Relaxed surfaces of VTiO4 (C2/m)

Miller indices refer to the conventional cell with roughly a = 9.1 Å, b = 5.9 Å, c = 4.6 Å, beta = 91.5°. A slab's termination, or an adsorbate's site, needn't be the most stable one. Unless it was free, the lattice is the bulk crystal's, which may come from another functional.

A (20-1) slab with O2H added as an adsorbate (1 H, 98 O, 24 Ti and 24 V atoms, net moment 23 μB), relaxed in r2SCAN+U with the first 48 atoms held:
147
Lattice="11.0096 0 0 2.6251 13.9017 0 0 0 23.5882" pbc="T T F"
O 9.358 8.007 5.97
O 4.481 11.502 5.982
O 5.73 2.707 6.123
O 3.314 4.457 6.119
O 11.878 6.213 6.093
O 8.111 0.993 6.175
O 7.086 9.638 6.206
O 13.195 13.132 6.217
V 2.015 5.388 7.017
V 8.335 8.746 7.007
V 9.269 0.16 7.126
O 0.87 3.746 7.136
O 5.632 5.293 7.139
O 3.212 7.006 7.148
V 3.491 12.221 7.055
O 10.731 12.402 7.141
O 1.842 0.022 7.193
O 5.705 0.248 7.204
O 10.454 1.786 7.164
V 6.805 1.935 7.196
O 3.265 1.994 7.158
O 8.042 3.53 7.208
V 4.459 3.624 7.191
O 9.452 5.519 7.185
O 7.06 7.259 7.208
O 11.75 8.728 7.162
O 4.602 9.001 7.168
O 9.343 10.417 7.213
O 2.173 10.701 7.165
O 6.895 12.178 7.151
V 10.689 7.056 7.419
V 5.867 10.508 7.429
Ti 3.777 0.165 7.506
Ti 1.345 1.899 7.481
Ti 9.951 3.635 7.484
Ti 7.518 5.38 7.509
Ti 5.115 7.137 7.48
Ti 2.668 8.855 7.487
Ti 11.265 10.605 7.49
Ti 8.806 12.306 7.489
O 9.336 8.026 8.504
O 4.431 11.519 8.488
O 5.539 2.863 8.586
O 3.166 4.555 8.555
O 11.724 6.329 8.559
O 8.017 1.057 8.651
O 6.746 9.882 8.708
O 12.942 13.274 8.657
O 3.738 0.173 9.28
O 1.299 1.95 9.3
O 9.949 3.651 9.294
O 7.445 5.439 9.302
O 5.074 7.152 9.31
O 2.647 8.874 9.294
O 11.232 10.607 9.312
O 8.798 12.302 9.294
Ti 3.108 4.528 10.344
Ti 13.095 13.142 10.392
Ti 7.941 1.118 10.49
O 6.053 0.912 10.59
V 2.52 1.065 10.584
O 10.017 1.27 10.584
O 3.619 2.699 10.584
V 11.039 2.69 10.577
O 7.531 2.965 10.588
O 1.209 4.392 10.551
V 8.691 4.548 10.572
O 5.124 4.782 10.601
O 9.838 6.157 10.554
O 2.72 6.495 10.558
O 7.36 7.86 10.588
V 3.906 7.972 10.638
Ti 9.247 7.996 10.628
O 11.341 8.241 10.554
O 4.89 9.546 10.648
V 12.4 9.656 10.56
O 8.856 9.949 10.57
O 2.496 11.268 10.597
V 10.038 11.523 10.578
O 6.373 11.643 10.647
O 11.056 12.982 10.598
V 7.555 13.199 10.58
O 3.98 13.358 10.595
Ti 5.566 2.773 10.681
V 6.198 6.209 10.651
Ti 11.751 6.232 10.784
Ti 6.929 9.785 10.785
Ti 4.463 11.497 10.791
O 7.477 5.418 11.845
O 11.21 10.582 11.849
O 3.734 0.206 11.893
O 1.288 1.977 11.887
O 9.959 3.666 11.866
O 5.049 7.15 11.868
O 2.615 8.845 11.859
O 8.801 12.31 11.874
O 5.545 2.79 12.55
O 9.369 8.062 12.51
O 12.965 13.306 12.541
O 8.083 1.024 12.559
O 3.011 4.632 12.608
O 11.734 6.313 12.57
O 6.913 9.805 12.612
O 4.437 11.514 12.642
V 9.372 0.105 13.741
Ti 3.774 0.188 13.665
Ti 1.325 1.917 13.68
Ti 9.905 3.674 13.66
Ti 7.448 5.409 13.693
O 7.023 7.282 13.705
Ti 2.636 8.84 13.666
Ti 11.231 10.604 13.661
Ti 8.808 12.34 13.668
O 5.554 5.213 13.783
O 1.817 0.031 13.95
O 8.012 3.516 13.932
V 8.283 8.774 13.942
O 2.17 10.744 13.937
O 5.699 0.291 13.966
V 7.035 1.784 14.013
O 10.437 1.798 14.017
O 3.243 2.034 14.022
O 0.857 3.811 14.035
V 2.21 5.23 13.96
O 9.415 5.512 13.987
O 3.083 6.976 13.999
Ti 5.104 7.135 13.963
O 11.732 8.772 14.038
O 4.51 9.006 14.025
O 9.323 10.486 13.997
O 6.883 12.223 14.025
O 10.754 12.461 13.991
V 4.605 3.512 14.056
V 10.69 7.033 14.069
V 5.839 10.526 14.102
V 3.393 12.278 14.163
O 9.287 7.984 15.046
O 13.221 13.121 15.031
O 8.057 1.047 15.071
O 5.663 2.784 15.094
O 3.236 4.529 15.073
O 11.774 6.264 15.058
O 6.903 9.708 15.083
O 4.479 11.505 15.169
O 5.581 6.882 15.792
O 6.726 6.029 15.957
H 7.328 6.624 16.429

A (20-1) slab with O2H added as an adsorbate (1 H, 98 O, 24 Ti and 24 V atoms, net moment 23 μB), relaxed in r2SCAN+U with the first 48 atoms held:
147
Lattice="11.0096 0 0 2.6251 13.9017 0 0 0 23.5882" pbc="T T F"
O 9.358 8.007 5.97
O 4.481 11.502 5.982
O 5.73 2.707 6.123
O 3.314 4.457 6.119
O 11.878 6.213 6.093
O 8.111 0.993 6.175
O 7.086 9.638 6.206
O 13.195 13.132 6.217
V 2.015 5.388 7.017
V 8.335 8.746 7.007
V 9.269 0.16 7.126
O 0.87 3.746 7.136
O 5.632 5.293 7.139
O 3.212 7.006 7.148
V 3.491 12.221 7.055
O 10.731 12.402 7.141
O 1.842 0.022 7.193
O 5.705 0.248 7.204
O 10.454 1.786 7.164
V 6.805 1.935 7.196
O 3.265 1.994 7.158
O 8.042 3.53 7.208
V 4.459 3.624 7.191
O 9.452 5.519 7.185
O 7.06 7.259 7.208
O 11.75 8.728 7.162
O 4.602 9.001 7.168
O 9.343 10.417 7.213
O 2.173 10.701 7.165
O 6.895 12.178 7.151
V 10.689 7.056 7.419
V 5.867 10.508 7.429
Ti 3.777 0.165 7.506
Ti 1.345 1.899 7.481
Ti 9.951 3.635 7.484
Ti 7.518 5.38 7.509
Ti 5.115 7.137 7.48
Ti 2.668 8.855 7.487
Ti 11.265 10.605 7.49
Ti 8.806 12.306 7.489
O 9.336 8.026 8.504
O 4.431 11.519 8.488
O 5.539 2.863 8.586
O 3.166 4.555 8.555
O 11.724 6.329 8.559
O 8.017 1.057 8.651
O 6.746 9.882 8.708
O 12.942 13.274 8.657
O 3.738 0.172 9.281
O 1.298 1.95 9.299
O 9.955 3.649 9.289
O 7.447 5.438 9.3
O 5.065 7.156 9.314
O 2.644 8.869 9.293
O 11.23 10.606 9.311
O 8.797 12.303 9.294
Ti 3.112 4.53 10.34
Ti 13.091 13.144 10.392
Ti 7.938 1.117 10.489
O 6.049 0.921 10.6
V 2.52 1.065 10.582
O 10.014 1.272 10.585
O 3.624 2.698 10.583
V 11.038 2.691 10.571
O 7.531 2.969 10.589
O 1.21 4.39 10.552
V 8.687 4.55 10.552
O 5.122 4.788 10.592
O 9.834 6.156 10.56
O 2.719 6.491 10.57
O 7.359 7.856 10.587
O 11.338 8.238 10.567
O 4.891 9.546 10.645
V 12.402 9.656 10.554
O 8.855 9.947 10.58
O 2.494 11.271 10.594
V 10.036 11.521 10.577
O 11.055 12.985 10.597
V 7.554 13.2 10.581
O 3.978 13.357 10.597
Ti 5.566 2.784 10.682
V 6.171 6.24 10.656
V 3.913 7.972 10.666
Ti 9.249 7.997 10.653
O 6.373 11.641 10.655
Ti 11.752 6.229 10.779
Ti 6.926 9.783 10.794
Ti 4.459 11.499 10.789
O 7.446 5.423 11.841
O 2.622 8.862 11.845
O 11.21 10.584 11.846
O 3.733 0.209 11.893
O 1.287 1.975 11.882
O 9.942 3.672 11.855
O 5.059 7.156 11.887
O 8.801 12.312 11.872
O 9.343 8.051 12.525
O 12.964 13.311 12.541
O 8.079 1.031 12.563
O 5.549 2.84 12.562
O 3.04 4.603 12.602
O 11.733 6.281 12.572
O 6.897 9.779 12.618
O 4.436 11.504 12.645
Ti 7.469 5.404 13.635
V 9.369 0.109 13.739
Ti 3.769 0.186 13.663
Ti 1.324 1.916 13.673
Ti 9.907 3.674 13.653
Ti 2.637 8.827 13.653
Ti 11.233 10.607 13.657
Ti 8.809 12.344 13.665
O 1.81 0.034 13.941
O 8.012 3.518 13.939
V 2.206 5.246 13.909
O 3.03 6.963 13.895
O 7.043 7.247 13.86
O 2.164 10.752 13.93
O 5.696 0.298 13.958
V 7.03 1.785 14.02
O 10.434 1.806 14.016
O 3.237 2.037 14.025
O 0.853 3.822 14.008
O 5.577 5.241 14.012
O 9.405 5.517 13.974
V 8.283 8.783 13.996
O 11.735 8.77 14.02
O 9.323 10.496 13.997
O 6.879 12.227 14.016
O 10.753 12.468 13.985
V 4.597 3.514 14.076
V 10.692 7.036 14.073
O 4.493 8.999 14.063
V 5.825 10.534 14.097
Ti 5.115 7.144 14.209
V 3.38 12.276 14.16
O 13.215 13.125 15.031
O 8.055 1.051 15.077
O 5.641 2.76 15.113
O 3.21 4.562 15.076
O 11.762 6.27 15.068
O 9.336 8.015 15.057
O 6.91 9.741 15.08
O 4.472 11.515 15.167
O 5.75 7.231 15.969
O 4.362 6.927 16.196
H 4.36 5.973 16.402

A (20-1) slab with O2H added as an adsorbate (1 H, 98 O, 24 Ti and 24 V atoms, net moment 23 μB), relaxed in r2SCAN+U with the first 48 atoms held:
147
Lattice="11.0096 0 0 2.6251 13.9017 0 0 0 23.5882" pbc="T T F"
O 9.358 8.007 5.97
O 4.481 11.502 5.982
O 5.73 2.707 6.123
O 3.314 4.457 6.119
O 11.878 6.213 6.093
O 8.111 0.993 6.175
O 7.086 9.638 6.206
O 13.195 13.132 6.217
V 2.015 5.388 7.017
V 8.335 8.746 7.007
V 9.269 0.16 7.126
O 0.87 3.746 7.136
O 5.632 5.293 7.139
O 3.212 7.006 7.148
V 3.491 12.221 7.055
O 10.731 12.402 7.141
O 1.842 0.022 7.193
O 5.705 0.248 7.204
O 10.454 1.786 7.164
V 6.805 1.935 7.196
O 3.265 1.994 7.158
O 8.042 3.53 7.208
V 4.459 3.624 7.191
O 9.452 5.519 7.185
O 7.06 7.259 7.208
O 11.75 8.728 7.162
O 4.602 9.001 7.168
O 9.343 10.417 7.213
O 2.173 10.701 7.165
O 6.895 12.178 7.151
V 10.689 7.056 7.419
V 5.867 10.508 7.429
Ti 3.777 0.165 7.506
Ti 1.345 1.899 7.481
Ti 9.951 3.635 7.484
Ti 7.518 5.38 7.509
Ti 5.115 7.137 7.48
Ti 2.668 8.855 7.487
Ti 11.265 10.605 7.49
Ti 8.806 12.306 7.489
O 9.336 8.026 8.504
O 4.431 11.519 8.488
O 5.539 2.863 8.586
O 3.166 4.555 8.555
O 11.724 6.329 8.559
O 8.017 1.057 8.651
O 6.746 9.882 8.708
O 12.942 13.274 8.657
O 3.742 0.168 9.281
O 1.299 1.952 9.298
O 9.951 3.65 9.29
O 7.448 5.437 9.305
O 5.06 7.158 9.312
O 2.642 8.866 9.299
O 11.231 10.606 9.31
O 8.8 12.302 9.294
Ti 3.111 4.528 10.34
Ti 13.096 13.143 10.391
Ti 7.941 1.124 10.491
O 1.208 4.388 10.544
O 6.052 0.919 10.6
V 2.524 1.066 10.58
O 10.016 1.276 10.584
O 3.629 2.693 10.57
V 11.041 2.692 10.57
O 7.532 2.973 10.593
V 8.69 4.552 10.562
O 5.133 4.788 10.59
V 6.181 6.238 10.63
O 9.833 6.154 10.555
O 2.717 6.486 10.574
O 7.354 7.856 10.58
O 11.327 8.235 10.571
V 12.405 9.651 10.579
O 8.858 9.943 10.574
O 2.495 11.274 10.59
V 10.047 11.526 10.573
O 11.056 12.986 10.597
V 7.56 13.2 10.582
O 3.981 13.363 10.58
Ti 5.564 2.781 10.691
V 3.885 8 10.662
Ti 9.254 7.995 10.663
O 4.892 9.542 10.653
O 6.382 11.637 10.652
Ti 11.751 6.229 10.776
Ti 6.942 9.785 10.784
Ti 4.464 11.507 10.776
O 11.208 10.583 11.849
O 3.736 0.209 11.894
O 1.292 1.973 11.881
O 9.948 3.674 11.858
O 7.46 5.451 11.861
O 5.057 7.143 11.881
O 2.599 8.867 11.853
O 8.807 12.308 11.872
O 9.318 8.04 12.533
O 12.968 13.318 12.536
O 8.083 1.031 12.56
O 5.551 2.831 12.563
O 3.056 4.541 12.564
O 11.712 6.256 12.572
O 6.942 9.773 12.617
O 4.438 11.554 12.619
V 9.375 0.104 13.741
Ti 3.776 0.185 13.665
Ti 1.334 1.918 13.674
Ti 9.927 3.672 13.655
Ti 7.489 5.39 13.653
O 3.052 6.928 13.707
Ti 2.678 8.843 13.719
Ti 11.24 10.594 13.661
Ti 8.82 12.341 13.665
V 2.229 5.24 13.848
O 4.546 9.045 13.8
O 8.015 3.525 13.937
Ti 5.088 7.132 13.949
O 2.174 10.749 13.927
O 1.82 0.037 13.95
O 5.704 0.294 13.961
V 7.034 1.784 14.017
O 10.441 1.807 14.017
O 3.244 2.035 14.034
O 0.859 3.821 13.997
O 5.591 5.238 13.981
O 9.424 5.514 14.004
O 7.008 7.239 14.006
V 8.285 8.782 14.021
O 11.734 8.772 14.023
O 9.328 10.492 14.013
O 6.887 12.224 14.007
O 10.761 12.465 13.985
V 4.598 3.517 14.084
V 10.717 7.033 14.088
V 5.845 10.525 14.061
V 3.396 12.279 14.149
O 3.212 4.582 15.034
O 13.224 13.123 15.024
O 8.061 1.054 15.074
O 5.655 2.762 15.107
O 11.819 6.305 15.08
O 9.353 8.012 15.066
O 6.887 9.732 15.09
O 4.481 11.491 15.141
O 4.522 7.361 15.761
O 3.347 8.174 15.927
H 2.72 7.518 16.276

A (20-1) slab with O2H added as an adsorbate (1 H, 98 O, 24 Ti and 24 V atoms, net moment 23 μB), relaxed in r2SCAN+U with the first 48 atoms held:
147
Lattice="11.0096 0 0 2.6251 13.9017 0 0 0 23.5882" pbc="T T F"
O 9.358 8.007 5.97
O 4.481 11.502 5.982
O 5.73 2.707 6.123
O 3.314 4.457 6.119
O 11.878 6.213 6.093
O 8.111 0.993 6.175
O 7.086 9.638 6.206
O 13.195 13.132 6.217
V 2.015 5.388 7.017
V 8.335 8.746 7.007
V 9.269 0.16 7.126
O 0.87 3.746 7.136
O 5.632 5.293 7.139
O 3.212 7.006 7.148
V 3.491 12.221 7.055
O 10.731 12.402 7.141
O 1.842 0.022 7.193
O 5.705 0.248 7.204
O 10.454 1.786 7.164
V 6.805 1.935 7.196
O 3.265 1.994 7.158
O 8.042 3.53 7.208
V 4.459 3.624 7.191
O 9.452 5.519 7.185
O 7.06 7.259 7.208
O 11.75 8.728 7.162
O 4.602 9.001 7.168
O 9.343 10.417 7.213
O 2.173 10.701 7.165
O 6.895 12.178 7.151
V 10.689 7.056 7.419
V 5.867 10.508 7.429
Ti 3.777 0.165 7.506
Ti 1.345 1.899 7.481
Ti 9.951 3.635 7.484
Ti 7.518 5.38 7.509
Ti 5.115 7.137 7.48
Ti 2.668 8.855 7.487
Ti 11.265 10.605 7.49
Ti 8.806 12.306 7.489
O 9.336 8.026 8.504
O 4.431 11.519 8.488
O 5.539 2.863 8.586
O 3.166 4.555 8.555
O 11.724 6.329 8.559
O 8.017 1.057 8.651
O 6.746 9.882 8.708
O 12.942 13.274 8.657
O 3.745 0.171 9.282
O 1.3 1.966 9.298
O 9.949 3.662 9.289
O 7.462 5.442 9.306
O 5.091 7.139 9.29
O 2.623 8.868 9.301
O 11.224 10.598 9.307
O 8.8 12.3 9.294
Ti 3.072 4.537 10.337
Ti 9.249 8.04 10.403
Ti 13.107 13.164 10.391
Ti 7.947 1.139 10.494
O 6.057 0.924 10.603
V 2.524 1.065 10.582
O 10.016 1.287 10.584
O 3.63 2.687 10.584
V 11.046 2.713 10.569
O 7.533 2.982 10.595
O 1.171 4.385 10.577
V 8.685 4.568 10.573
O 5.127 4.779 10.588
V 6.155 6.223 10.647
O 9.809 6.193 10.603
O 2.652 6.421 10.607
O 7.39 7.862 10.562
O 11.296 8.237 10.6
V 12.427 9.684 10.6
O 8.885 9.934 10.568
O 2.479 11.274 10.586
V 10.049 11.527 10.579
O 11.053 12.983 10.594
V 7.567 13.205 10.586
O 3.976 13.377 10.571
Ti 5.551 2.779 10.69
V 3.857 7.985 10.661
O 4.951 9.616 10.683
O 6.4 11.657 10.675
Ti 6.881 9.767 10.825
Ti 4.486 11.493 10.776
Ti 11.744 6.268 10.855
O 3.739 0.207 11.904
O 1.293 1.969 11.888
O 9.94 3.686 11.869
O 7.457 5.464 11.89
O 5.104 7.134 11.911
O 2.557 8.897 11.89
O 11.206 10.587 11.879
O 8.809 12.299 11.887
O 12.941 13.323 12.526
O 8.081 1.032 12.558
O 5.574 2.831 12.574
O 3.098 4.519 12.581
O 9.215 8.129 12.616
O 6.96 9.771 12.646
O 4.39 11.591 12.626
O 11.718 6.255 12.669
Ti 3.782 0.184 13.671
Ti 1.348 1.917 13.678
Ti 9.948 3.671 13.663
Ti 7.512 5.383 13.675
O 3.075 6.917 13.712
Ti 2.684 8.841 13.724
Ti 11.266 10.591 13.688
Ti 8.811 12.333 13.675
V 9.381 0.097 13.756
V 2.272 5.226 13.849
O 4.558 9.052 13.806
O 8.037 3.532 13.947
Ti 5.115 7.148 13.943
O 1.834 0.041 13.973
O 5.717 0.278 13.962
V 7.042 1.781 14.007
O 10.452 1.809 14.019
O 3.264 2.034 14.037
O 0.883 3.822 14.003
O 5.636 5.256 14.025
O 9.457 5.523 14.046
O 7.062 7.285 14.035
V 8.389 8.724 13.951
O 9.299 10.439 14.05
O 2.163 10.736 13.967
O 6.891 12.213 14.025
O 10.748 12.433 14.016
V 4.623 3.515 14.093
O 11.726 8.747 14.06
V 5.883 10.498 14.114
V 10.791 6.992 14.225
V 3.427 12.272 14.153
O 3.243 4.575 15.049
O 13.233 13.123 15.012
O 8.068 1.051 15.07
O 5.675 2.755 15.115
O 9.379 8 15.107
O 6.905 9.714 15.133
O 11.865 6.292 15.234
O 4.497 11.483 15.158
O 4.538 7.364 15.755
O 3.358 8.165 15.931
H 2.734 7.495 16.264

A (20-1) slab (96 O, 24 Ti and 24 V atoms, net moment 24 μB), relaxed in r2SCAN+U with the first 48 atoms held:
144
Lattice="11.0096 0 0 2.6251 13.9017 0 0 0 23.5882" pbc="T T F"
O 9.358 8.007 5.97
O 4.481 11.502 5.982
O 5.73 2.707 6.123
O 3.314 4.457 6.119
O 11.878 6.213 6.093
O 8.111 0.993 6.175
O 7.086 9.638 6.206
O 13.195 13.132 6.217
V 2.015 5.388 7.017
V 8.335 8.746 7.007
V 9.269 0.16 7.126
O 0.87 3.746 7.136
O 5.632 5.293 7.139
O 3.212 7.006 7.148
V 3.491 12.221 7.055
O 10.731 12.402 7.141
O 1.842 0.022 7.193
O 5.705 0.248 7.204
O 10.454 1.786 7.164
V 6.805 1.935 7.196
O 3.265 1.994 7.158
O 8.042 3.53 7.208
V 4.459 3.624 7.191
O 9.452 5.519 7.185
O 7.06 7.259 7.208
O 11.75 8.728 7.162
O 4.602 9.001 7.168
O 9.343 10.417 7.213
O 2.173 10.701 7.165
O 6.895 12.178 7.151
V 10.689 7.056 7.419
V 5.867 10.508 7.429
Ti 3.777 0.165 7.506
Ti 1.345 1.899 7.481
Ti 9.951 3.635 7.484
Ti 7.518 5.38 7.509
Ti 5.115 7.137 7.48
Ti 2.668 8.855 7.487
Ti 11.265 10.605 7.49
Ti 8.806 12.306 7.489
O 9.336 8.026 8.504
O 4.431 11.519 8.488
O 5.539 2.863 8.586
O 3.166 4.555 8.555
O 11.724 6.329 8.559
O 8.017 1.057 8.651
O 6.746 9.882 8.708
O 12.942 13.274 8.657
O 3.742 0.172 9.282
O 1.3 1.949 9.302
O 9.948 3.647 9.295
O 7.453 5.431 9.313
O 5.091 7.144 9.291
O 2.61 8.891 9.289
O 11.23 10.61 9.316
O 8.795 12.31 9.295
Ti 3.09 4.533 10.34
Ti 13.089 13.136 10.392
Ti 7.946 1.105 10.489
O 6.052 0.923 10.612
V 2.52 1.062 10.587
O 10.013 1.271 10.59
O 3.631 2.694 10.603
V 11.044 2.687 10.578
O 7.536 2.966 10.598
O 1.191 4.361 10.569
V 8.701 4.54 10.577
O 5.131 4.801 10.596
V 6.213 6.206 10.579
O 9.823 6.157 10.566
O 2.675 6.421 10.576
O 7.351 7.853 10.591
V 3.838 7.996 10.584
O 11.33 8.239 10.586
V 12.378 9.667 10.574
O 8.873 9.956 10.586
O 2.498 11.268 10.61
V 10.012 11.504 10.579
O 11.053 12.983 10.602
V 7.556 13.206 10.585
O 3.976 13.364 10.6
Ti 5.564 2.773 10.702
Ti 9.246 8.001 10.664
O 4.945 9.605 10.674
O 6.393 11.655 10.683
Ti 11.756 6.221 10.801
Ti 6.871 9.779 10.805
Ti 4.466 11.492 10.807
O 3.733 0.21 11.904
O 1.287 1.965 11.898
O 9.951 3.661 11.881
O 7.46 5.436 11.87
O 5.085 7.13 11.901
O 2.593 8.871 11.885
O 11.207 10.594 11.868
O 8.801 12.32 11.885
O 9.314 8.039 12.542
O 12.964 13.311 12.549
O 8.081 1.032 12.578
O 5.555 2.851 12.574
O 11.735 6.297 12.592
O 3.046 4.621 12.652
O 6.918 9.748 12.652
O 4.434 11.516 12.671
V 9.374 0.103 13.745
Ti 3.776 0.185 13.672
Ti 1.331 1.907 13.686
Ti 9.921 3.663 13.672
Ti 7.489 5.387 13.666
Ti 5.088 7.127 13.688
Ti 2.633 8.859 13.675
Ti 11.226 10.609 13.676
Ti 8.809 12.344 13.674
O 1.822 0.031 13.969
O 5.7 0.296 13.971
V 7.034 1.782 14.032
O 10.438 1.802 14.029
O 3.244 2.035 14.031
O 8.011 3.528 13.961
O 0.858 3.813 14.037
V 2.215 5.227 13.983
O 5.568 5.26 14.013
O 9.412 5.516 13.999
O 3.117 6.965 14.007
O 6.985 7.242 14.015
V 8.276 8.781 14.021
O 11.737 8.766 14.038
O 4.539 8.973 14.036
O 9.325 10.49 14.016
O 2.172 10.74 13.969
O 6.886 12.221 14.024
O 10.756 12.465 14.001
V 4.597 3.517 14.1
V 10.703 7.036 14.088
V 5.843 10.52 14.117
V 3.404 12.273 14.182
O 13.223 13.122 15.038
O 8.056 1.055 15.093
O 5.655 2.763 15.122
O 3.21 4.521 15.12
O 11.786 6.264 15.077
O 9.343 8.007 15.069
O 6.913 9.745 15.13
O 4.484 11.498 15.192

A (20-1) slab with OH added as an adsorbate (1 H, 97 O, 24 Ti and 24 V atoms, net moment 23 μB), relaxed in r2SCAN+U with the first 48 atoms held:
146
Lattice="11.0096 0 0 2.6251 13.9017 0 0 0 23.5882" pbc="T T F"
O 9.358 8.007 5.97
O 4.481 11.502 5.982
O 5.73 2.707 6.123
O 3.314 4.457 6.119
O 11.878 6.213 6.093
O 8.111 0.993 6.175
O 7.086 9.638 6.206
O 13.195 13.132 6.217
V 2.015 5.388 7.017
V 8.335 8.746 7.007
V 9.269 0.16 7.126
O 0.87 3.746 7.136
O 5.632 5.293 7.139
O 3.212 7.006 7.148
V 3.491 12.221 7.055
O 10.731 12.402 7.141
O 1.842 0.022 7.193
O 5.705 0.248 7.204
O 10.454 1.786 7.164
V 6.805 1.935 7.196
O 3.265 1.994 7.158
O 8.042 3.53 7.208
V 4.459 3.624 7.191
O 9.452 5.519 7.185
O 7.06 7.259 7.208
O 11.75 8.728 7.162
O 4.602 9.001 7.168
O 9.343 10.417 7.213
O 2.173 10.701 7.165
O 6.895 12.178 7.151
V 10.689 7.056 7.419
V 5.867 10.508 7.429
Ti 3.777 0.165 7.506
Ti 1.345 1.899 7.481
Ti 9.951 3.635 7.484
Ti 7.518 5.38 7.509
Ti 5.115 7.137 7.48
Ti 2.668 8.855 7.487
Ti 11.265 10.605 7.49
Ti 8.806 12.306 7.489
O 9.336 8.026 8.504
O 4.431 11.519 8.488
O 5.539 2.863 8.586
O 3.166 4.555 8.555
O 11.724 6.329 8.559
O 8.017 1.057 8.651
O 6.746 9.882 8.708
O 12.942 13.274 8.657
O 3.747 0.173 9.279
O 1.292 1.955 9.29
O 9.916 3.661 9.313
O 7.488 5.407 9.316
O 5.096 7.14 9.285
O 2.609 8.885 9.289
O 11.228 10.613 9.315
O 8.796 12.312 9.296
Ti 3.08 4.529 10.337
Ti 13.089 13.144 10.389
Ti 7.967 1.058 10.491
O 6.071 0.941 10.608
V 2.503 1.066 10.563
O 10.004 1.256 10.592
O 3.64 2.693 10.593
V 10.999 2.72 10.649
O 7.59 3.025 10.595
O 1.192 4.368 10.556
V 8.741 4.48 10.647
O 5.142 4.799 10.571
O 9.775 6.098 10.572
V 6.229 6.192 10.559
O 2.667 6.422 10.567
O 7.355 7.848 10.581
V 3.84 7.992 10.581
O 11.315 8.225 10.568
V 12.381 9.67 10.573
O 8.876 9.952 10.573
O 2.492 11.26 10.602
V 9.999 11.488 10.579
O 11.048 13 10.595
V 7.556 13.212 10.583
O 3.975 13.361 10.594
Ti 5.547 2.778 10.691
Ti 9.244 8.007 10.655
O 4.944 9.601 10.667
O 6.395 11.655 10.677
Ti 11.763 6.229 10.79
Ti 6.856 9.774 10.799
Ti 4.465 11.495 10.803
O 7.478 5.41 11.831
O 3.728 0.221 11.885
O 1.284 1.966 11.869
O 9.929 3.686 11.861
O 5.088 7.119 11.879
O 2.585 8.867 11.876
O 11.203 10.594 11.859
O 8.803 12.318 11.876
O 5.546 2.868 12.547
O 9.316 8.056 12.519
O 12.971 13.279 12.544
O 8.075 1.023 12.575
O 3.081 4.636 12.618
O 11.747 6.318 12.573
O 6.917 9.751 12.64
O 4.436 11.508 12.658
Ti 7.507 5.376 13.642
V 9.383 0.102 13.724
Ti 3.766 0.195 13.656
Ti 1.316 1.928 13.657
Ti 5.091 7.117 13.67
Ti 2.633 8.859 13.67
Ti 11.227 10.613 13.675
Ti 8.804 12.345 13.67
O 7.967 3.536 13.94
V 2.222 5.22 13.94
O 9.378 5.574 13.915
O 1.825 0.025 13.951
O 5.7 0.3 13.96
V 7.036 1.777 14.039
O 10.453 1.768 13.982
O 3.248 2.036 14.006
O 0.907 3.812 13.95
O 5.561 5.264 13.996
O 3.107 6.968 13.995
O 6.98 7.248 13.98
V 8.266 8.783 14.01
O 11.731 8.765 14.032
O 4.538 8.972 14.021
O 9.322 10.492 14.009
O 2.168 10.738 13.965
O 6.886 12.222 14.009
O 10.754 12.465 13.996
V 4.599 3.523 14.081
Ti 9.902 3.669 14.136
V 10.696 7.04 14.064
V 5.837 10.522 14.107
V 3.406 12.286 14.174
O 13.224 13.123 15.031
O 8.068 1.062 15.09
O 5.648 2.758 15.103
O 3.209 4.524 15.092
O 11.747 6.235 15.066
O 9.337 8.01 15.052
O 6.91 9.743 15.117
O 4.486 11.498 15.179
O 9.991 3.796 15.929
H 10.529 4.461 16.374
